Relaxed surfaces of ScHfAu4 (P4/mmm)

Miller indices refer to the conventional cell with roughly a = 3.5 Å, c = 8.7 Å. A slab's termination, or an adsorbate's site, needn't be the most stable one. Unless it was free, the lattice is the bulk crystal's, which may come from another functional.

A (110) slab (20 Au, 5 Hf and 5 Sc atoms), relaxed in r2SCAN:
30
Lattice="5.022 0 0 0 8.7098 0 0 0 25.0439" pbc="T T F"
Sc 0 0 7.451
Au 2.511 1.442 7.461
Au 0 2.926 7.547
Au 0 5.783 7.547
Au 2.511 7.267 7.461
Hf 2.511 4.355 7.575
Sc 2.511 0 9.946
Au 0 1.414 10.027
Au 2.511 2.922 10.034
Hf 0 4.355 9.972
Au 2.511 5.788 10.034
Au 0 7.296 10.027
Sc 0 0 12.522
Au 2.511 1.426 12.522
Au 0 2.923 12.522
Hf 2.511 4.355 12.522
Au 0 5.787 12.522
Au 2.511 7.284 12.522
Au 0 1.414 15.017
Au 2.511 2.922 15.01
Au 2.511 5.788 15.01
Au 0 7.296 15.017
Sc 2.511 0 15.098
Hf 0 4.355 15.072
Au 0 2.926 17.497
Hf 2.511 4.355 17.469
Au 0 5.783 17.497
Sc 0 0 17.593
Au 2.511 1.442 17.583
Au 2.511 7.267 17.583

A (111) slab (20 Au, 5 Hf and 5 Sc atoms), relaxed in r2SCAN with the first 12 atoms held:
30
Lattice="5.022 0 0 2.511 9.0645 0 0 0 26.6544" pbc="T T F"
Au 2.511 0.714 11.119
Hf 5.022 2.098 11.517
Au 2.511 3.481 11.916
Au 5.022 4.901 12.325
Sc 2.511 6.282 12.724
Au 5.022 7.664 13.122
Au 5.022 0.019 13.531
Hf 2.511 1.402 13.93
Au 5.022 2.786 14.329
Au 2.511 4.205 14.738
Sc 5.022 5.587 15.136
Au 2.511 6.968 15.535
Au 5.022 6.36 7.772
Sc 2.511 7.772 7.952
Au 2.511 0.107 8.197
Au 5.022 1.402 8.765
Hf 2.511 2.771 9.164
Au 5.022 4.12 9.482
Au 2.511 5.581 9.684
Sc 5.022 6.967 10.328
Au 2.511 8.302 10.729
Au 5.022 8.441 15.9
Hf 5.022 0.736 16.342
Au 2.511 2.11 16.915
Au 5.022 3.575 17.186
Sc 2.511 4.905 17.569
Au 5.022 6.28 17.961
Au 2.511 7.653 18.38
Hf 5.022 8.994 18.617
Au 5.022 1.371 18.926

A (112) slab (20 Au, 5 Hf and 5 Sc atoms), relaxed in r2SCAN:
30
Lattice="5.022 0 0 0 10.0539 0 0 0 25.1394" pbc="T T F"
Au 0 5.017 7.74
Au 0 10.052 7.674
Sc 2.511 6.336 8.279
Hf 2.511 1.306 8.371
Au 0 2.525 8.875
Au 0 7.565 8.881
Au 2.511 3.854 9.531
Au 2.511 8.859 9.557
Hf 0 0.003 10.375
Sc 0 5.03 10.405
Au 2.511 1.255 11.136
Au 2.511 6.3 11.093
Au 0 2.537 11.863
Au 0 7.562 11.86
Sc 2.511 3.783 12.57
Hf 2.511 8.81 12.57
Au 0 0.003 13.28
Au 0 5.028 13.276
Au 2.511 1.265 14.047
Au 2.511 6.31 14.003
Sc 0 2.535 14.734
Hf 0 7.562 14.765
Au 2.511 3.711 15.608
Au 2.511 8.76 15.582
Au 0 0 16.258
Au 0 5.04 16.265
Hf 2.511 6.259 16.768
Sc 2.511 1.229 16.861
Au 0 2.548 17.4
Au 0 7.568 17.466

A (210) slab (56 Au, 14 Hf and 14 Sc atoms), relaxed in r2SCAN:
84
Lattice="8.7098 0 0 0 15.8809 0 0 0 26.1166" pbc="T T F"
Au 3.123 7.637 7.532
Au 3.138 15.647 7.628
Sc 0.067 7.629 7.655
Au 1.376 13.402 8.328
Au 7.268 13.376 8.329
Au 1.449 5.401 8.37
Au 7.229 5.471 8.385
Hf 4.362 5.436 8.48
Hf 4.362 13.423 8.512
Sc 8.696 3.148 9.12
Au 2.927 11.111 9.136
Au 5.784 11.071 9.126
Sc 8.685 11.13 9.142
Au 2.928 3.129 9.164
Au 5.793 3.128 9.193
Au 7.238 8.694 9.622
Hf 4.359 8.735 9.695
Au 1.431 8.765 9.731
Au 1.406 0.796 9.817
Hf 4.369 0.797 9.793
Au 7.278 0.782 9.816
Sc 8.699 14.306 10.608
Sc 8.708 6.347 10.68
Au 2.908 6.371 10.739
Au 5.772 6.411 10.686
Au 5.788 14.34 10.672
Au 2.898 14.28 10.755
Hf 4.353 3.961 11.495
Au 1.403 11.89 11.537
Hf 4.356 11.875 11.477
Au 1.419 3.981 11.559
Au 7.284 4.009 11.567
Au 7.274 11.922 11.554
Au 2.941 1.57 12.215
Sc 8.708 1.552 12.196
Au 2.932 9.491 12.18
Au 5.793 9.483 12.19
Sc 8.702 9.492 12.189
Au 5.785 1.576 12.272
Au 7.28 7.14 13.038
Au 7.29 15.081 13.041
Hf 4.355 7.146 13.058
Au 1.429 7.152 13.079
Au 1.419 15.093 13.076
Hf 4.355 15.087 13.058
Au 2.925 12.717 13.845
Sc 0.008 4.801 13.928
Au 2.917 4.81 13.926
Au 5.778 4.802 13.936
Sc 0.002 12.741 13.921
Au 5.769 12.723 13.902
Au 1.426 10.283 14.549
Au 1.436 2.371 14.563
Hf 4.354 2.418 14.639
Au 7.306 2.402 14.58
Hf 4.357 10.332 14.622
Au 7.291 10.312 14.557
Au 5.812 0.012 15.361
Sc 0.001 7.946 15.436
Au 2.938 7.882 15.43
Au 5.802 7.922 15.378
Au 2.922 15.833 15.445
Sc 0.011 15.867 15.508
Au 1.432 13.511 16.3
Hf 4.34 13.496 16.323
Au 7.304 13.496 16.3
Au 7.278 5.528 16.386
Hf 4.351 5.558 16.421
Au 1.471 5.599 16.495
Au 2.916 11.164 16.923
Sc 0.024 3.163 16.975
Au 2.926 3.222 16.99
Au 5.783 3.182 16.981
Sc 0.014 11.145 16.996
Au 5.782 11.164 16.952
Hf 4.347 0.869 17.605
Hf 4.348 8.857 17.636
Au 1.481 8.822 17.732
Au 7.261 8.892 17.747
Au 1.442 0.916 17.787
Au 7.334 0.89 17.789
Sc 8.643 6.664 18.462
Au 5.572 14.527 18.489
Au 5.586 6.655 18.584
